Relaxed crystal structures

Gd2ScNbO7 (Imma), relaxed in r2SCAN:
{"group": "Imma", "cell": {"a": 7.307, "b": 7.446, "c": 10.412}, "sites": [["Gd", "4a", 0, 0, 0], ["Gd", "4c", 0.25, 0.25, 0.25], ["Sc", "4d", 0.25, 0.25, 0.75], ["Nb", "4b", 0, 0, 0.5], ["O", "4e", 0, 0.25, 0.1287], ["O", "4e", 0, 0.25, 0.4315], ["O", "4e", 0, 0.25, 0.8479], ["O", "16j", 0.2, 0.0317, 0.6251]]}

Gd2GaSbO7 (Imma), relaxed in r2SCAN:
{"group": "Imma", "cell": {"a": 7.212, "b": 7.331, "c": 10.262}, "sites": [["Gd", "4a", 0, 0, 0], ["Gd", "4c", 0.25, 0.25, 0.25], ["Ga", "4d", 0.25, 0.25, 0.75], ["Sb", "4b", 0, 0, 0.5], ["O", "4e", 0, 0.25, 0.1261], ["O", "4e", 0, 0.25, 0.4213], ["O", "4e", 0, 0.25, 0.8313], ["O", "16j", 0.2026, 0.0408, 0.6254]]}

Gd3AsO7 (Pnma), relaxed in r2SCAN:
{"group": "Pnma", "cell": {"a": 7.302, "b": 10.491, "c": 7.305}, "sites": [["Gd", "4c", 0.0067, 0.25, 0.2203], ["Gd", "8d", 0.2458, 0.0265, 0.5477], ["As", "4c", 0.4969, 0.25, 0.7499], ["O", "4c", 0.247, 0.25, 0.6732], ["O", "8d", 0.0333, 0.1293, 0.9322], ["O", "8d", 0.0387, 0.6251, 0.4175], ["O", "8d", 0.2475, 0.6174, 0.7717]]}

Gd2GaAsO7 (Imma), relaxed in r2SCAN:
{"group": "Imma", "cell": {"a": 7.032, "b": 7.185, "c": 10.052}, "sites": [["Gd", "4a", 0, 0, 0], ["Gd", "4c", 0.25, 0.25, 0.25], ["Ga", "4d", 0.25, 0.25, 0.75], ["As", "4b", 0, 0, 0.5], ["O", "4e", 0, 0.25, 0.1253], ["O", "4e", 0, 0.25, 0.4341], ["O", "4e", 0, 0.25, 0.835], ["O", "16j", 0.19, 0.0379, 0.622]]}
